Relaxed point defects in CsK2Au3Sb2 (R-3m)

Each is one defect in a periodic cell, named by the atoms that it adds and removes. Nearby atoms may have rearranged, and its site needn't be the most stable one. Unless it was free, the lattice is the bulk crystal's, which may come from another functional.

One interstitial K atom (Au18Cs6K13Sb12, charge +1), loosely relaxed in r2SCAN+rVV10:
49
Lattice="-3.1471 -9.085 7.2478 -9.4414 1.817 7.2478 -9.4414 -1.817 -7.2478" pbc="T T T"
Cs -9.387 -1.805 -7.178
Au -10.767 -1.057 -3.877
Au -9.455 -3.7 -3.631
Au -7.842 -0.925 -3.617
K -12.578 -3.691 -1.864
K -6.287 -3.625 -1.829
Sb -15.781 -1.857 -1.653
Sb -9.369 -1.883 -1.664
Sb -12.594 -7.257 -1.629
Cs -9.44 -5.45 0.01
Cs -15.716 -5.43 -0.016
Cs -6.354 0.004 0.076
Sb -9.404 -9.066 1.703
Sb -6.292 -3.663 1.674
Sb -12.554 -3.612 1.708
K -12.556 -7.243 1.883
K -15.821 -1.876 1.907
K -9.37 -1.863 1.9
K -3.17 -1.847 1.901
K -12.617 -0.017 1.864
Au -15.747 -6.969 3.36
Au -4.965 0.791 3.388
Au -17.379 -4.518 3.619
Au -14.178 -4.506 3.628
Au -7.891 0.877 3.629
Au -9.406 -7.203 3.655
Au -10.939 -4.544 3.651
Au -7.842 -4.53 3.668
Au -4.728 -4.548 3.652
Au -6.288 -1.879 3.654
Au -8.124 -9.787 4.052
Au -12.553 -2.142 4.059
K -18.946 -7.234 5.388
K -12.512 -7.208 5.377
K -9.427 -1.838 5.415
K -6.274 -7.221 5.457
Sb -15.768 -5.361 5.583
Sb -9.401 -5.429 5.644
Sb -12.584 0.009 5.629
Cs -15.703 -9.051 6.012
Cs -12.616 -3.68 7.362
Sb -12.652 -7.283 8.947
Sb -9.512 -1.852 8.889
Sb -6.296 -7.266 9.007
K -9.478 -5.46 9.147
K -15.757 -5.391 9.161
Au -12.644 -5.417 10.891
Au -11.053 -2.76 10.868
Au -13.892 -8.026 11.292

One interstitial K atom (Au18Cs6K13Sb12, charge -1), relaxed in r2SCAN+rVV10:
49
Lattice="-3.1471 -9.085 7.2478 -9.4414 1.817 7.2478 -9.4414 -1.817 -7.2478" pbc="T T T"
Au -9.362 -3.538 -3.682
K -12.565 -3.544 -2.013
K -6.311 -3.549 -1.785
Sb -12.574 -7.27 -1.721
Sb -15.789 -1.707 -1.709
Sb -9.429 -1.739 -1.729
Cs -9.509 -5.383 -0.051
Cs -12.588 -0.007 -0.002
Sb -12.423 -3.452 1.375
Sb -9.376 -9.06 1.569
K -12.408 -7.259 1.83
Sb -6.399 -3.607 1.756
K -9.457 -1.752 1.754
K -3.139 -1.743 1.823
K -15.663 -1.692 1.877
K -15.249 -5.222 2.066
Au -8.317 -4.616 3.307
Au -4.59 -4.591 3.424
Au -6.312 -1.519 3.368
Au -14.108 -9.901 3.546
Au -11.171 -4.459 3.543
Au -11.172 0.766 3.494
Au -10.954 -9.922 3.587
Au -9.465 -7.319 3.615
Au -12.63 -1.804 3.552
Au -14.182 0.903 3.608
Au -15.877 -7.547 3.98
Au -17.534 -4.35 3.953
Au -13.766 -4.14 4.556
K -9.618 -1.81 5.25
K -6.337 -7.317 5.307
K -18.987 -7.252 5.37
K -12.687 -7.215 5.379
Sb -9.662 -5.498 5.558
Sb -12.657 0.005 5.619
Sb -15.878 -5.515 5.661
Cs -6.474 -3.645 6.155
Cs -3.171 -9.073 7.213
Cs -9.483 -9.019 7.183
Cs -12.519 -3.546 7.498
Sb -12.706 -7.276 8.875
Sb -6.288 -7.155 8.859
Sb -9.352 -1.788 8.889
K -15.798 -5.427 9.113
K -9.462 -5.439 9.111
Au -11.119 -8.127 10.829
Au -7.912 -8.119 10.797
Au -12.633 -5.475 10.821
Au -11.005 -2.72 10.806
